Relaxed surfaces of AgInCd2Se4 (I-42m)

Miller indices refer to the conventional cell with roughly a = 6.1 Å, c = 11.9 Å. A slab's termination, or an adsorbate's site, needn't be the most stable one. Unless it was free, the lattice is the bulk crystal's, which may come from another functional.

A (110) slab (3 Ag, 6 Cd, 3 In and 12 Se atoms), relaxed in r2SCAN+rVV10 with the first 8 atoms held:
24
Lattice="7.3869 0 0 -2.3242 7.0118 0 0 0 25.2383" pbc="T T F"
Ag 0 0 11.524
Se 0.087 2.638 11.524
In 2.531 3.506 11.524
Se 2.586 6.099 11.524
Cd 3.693 0 13.686
Se 3.727 2.643 13.659
Cd -1.162 3.506 13.686
Se -1.129 6.149 13.714
Se -0.036 2.643 7.016
Se 2.542 6.215 7.016
In 7.041 0.249 7.744
Ag 2.143 3.787 7.805
Cd -1.093 3.465 9.276
Cd 1.43 6.959 9.276
Se 3.78 2.604 9.442
Se -1.08 6.114 9.371
In 7.35 0.027 15.848
Se 0.169 2.622 15.804
Se 2.627 6.026 15.804
Ag 2.838 3.284 16.101
Cd 3.424 0.359 17.437
Cd 5.799 3.649 17.437
Se -1.198 6.199 17.995
Se 3.694 2.666 18.468

A (101) slab (6 Ag, 12 Cd, 6 In and 24 Se atoms), relaxed in r2SCAN+rVV10:
48
Lattice="6.1154 0 0 0 13.4487 0 0 0 30.7398" pbc="T T F"
Se 1.358 4.789 7.692
Se 4.362 11.297 7.77
Ag 6.098 12.938 8.334
Cd 2.863 3.365 9.049
Se 4.471 7.274 9.071
Cd 5.729 9.525 9.119
Se 1.814 0.81 9.315
In 0.076 5.464 9.758
In 3.127 12.089 9.902
Se 1.649 10.05 10.627
Se 4.8 3.389 10.685
Cd 3.126 7.876 11.239
Cd 0.069 1.202 11.298
Se 1.476 5.961 11.916
Se 4.619 12.643 11.964
Ag 3.075 3.976 12.592
Ag 0.062 10.607 12.656
Se 4.573 8.632 13.33
Se 1.547 1.948 13.371
Cd 0.006 6.599 14.01
Cd 3.091 13.355 14.014
Se 4.604 4.546 14.698
Se 1.591 11.284 14.696
In 0.02 2.568 15.383
In 3.078 9.263 15.357
Se 4.649 0.547 16.044
Se 1.547 7.284 16.042
Cd 3.064 5.231 16.73
Cd 0.033 11.924 16.726
Se 1.516 3.198 17.41
Se 4.604 9.883 17.369
Ag 3.119 1.224 18.084
Ag 0.018 7.855 18.147
Se 4.534 5.869 18.823
Se 1.562 12.637 18.776
Cd 3.126 10.629 19.442
Cd 0.068 3.955 19.5
Se 4.707 1.781 20.113
Se 1.743 8.441 20.054
In 0.07 13.19 20.837
In 3.134 6.367 20.982
Se 4.872 11.02 21.424
Cd 2.671 2.306 21.621
Se 1.413 4.556 21.669
Cd 5.921 8.466 21.691
Ag 3.04 12.341 22.406
Se 1.305 0.534 22.97
Se 4.415 7.042 23.048

A (102) slab (5 Ag, 10 Cd, 5 In and 20 Se atoms), relaxed in r2SCAN+rVV10:
40
Lattice="6.1154 0 0 0 17.1191 0 0 0 23.0179" pbc="T T F"
Se 4.478 2.19 6.899
Se 4.692 6.406 6.868
Se 4.495 14.803 7.085
Se 4.619 10.539 7.253
Ag 5.542 0.001 7.647
Cd 5.801 4.182 7.735
In 5.786 8.376 7.949
Cd 5.804 12.778 7.941
Se 1.617 17.074 9.139
Cd 3.228 2.09 9.158
Ag 3.512 6.319 9.197
In 3.148 14.991 9.248
Se 1.688 4.299 9.392
Cd 3.075 10.587 9.421
Se 1.658 8.344 9.532
Se 1.692 12.813 9.54
Cd 0.127 17.107 11.276
Se 4.689 2.13 11.448
Se 4.621 14.991 11.424
In 0.194 4.19 11.509
Ag 5.985 12.75 11.509
Se 4.689 6.251 11.569
Se 4.621 10.508 11.594
Cd 0.127 8.393 11.742
Se 1.658 0.036 13.486
Se 1.692 12.687 13.478
Se 1.688 4.082 13.626
Cd 3.075 14.912 13.597
Ag 3.512 2.062 13.821
In 3.148 10.509 13.77
Cd 3.228 6.291 13.86
Se 1.617 8.426 13.879
In 5.786 0.004 15.069
Cd 5.804 12.722 15.077
Cd 5.801 4.198 15.283
Ag 5.542 8.38 15.371
Se 4.619 14.961 15.765
Se 4.495 10.697 15.933
Se 4.478 6.19 16.119
Se 4.692 1.975 16.15

A (001) slab (3 Ag, 6 Cd, 3 In and 12 Se atoms), relaxed in r2SCAN+rVV10:
24
Lattice="6.1154 0 0 0 6.1154 0 0 0 32.3668" pbc="T T F"
Se 4.284 1.414 8.633
Cd 0 3.058 8.597
Se 1.831 4.701 8.633
Ag 0 0 9.971
In 3.058 3.058 10.257
Se 1.481 1.535 11.657
Se 4.634 4.58 11.657
Cd 3.058 0 13.138
Cd 0 3.058 13.235
Se 4.587 1.496 14.709
Se 1.528 4.62 14.709
In 0 0 16.183
Ag 3.058 3.058 16.183
Se 1.528 1.496 17.658
Se 4.587 4.62 17.658
Cd 0 3.058 19.132
Cd 3.058 0 19.229
Se 4.634 1.535 20.71
Se 1.481 4.58 20.71
In 3.058 3.058 22.11
Ag 0 0 22.396
Se 1.831 1.414 23.734
Se 4.284 4.701 23.734
Cd 0 3.058 23.77
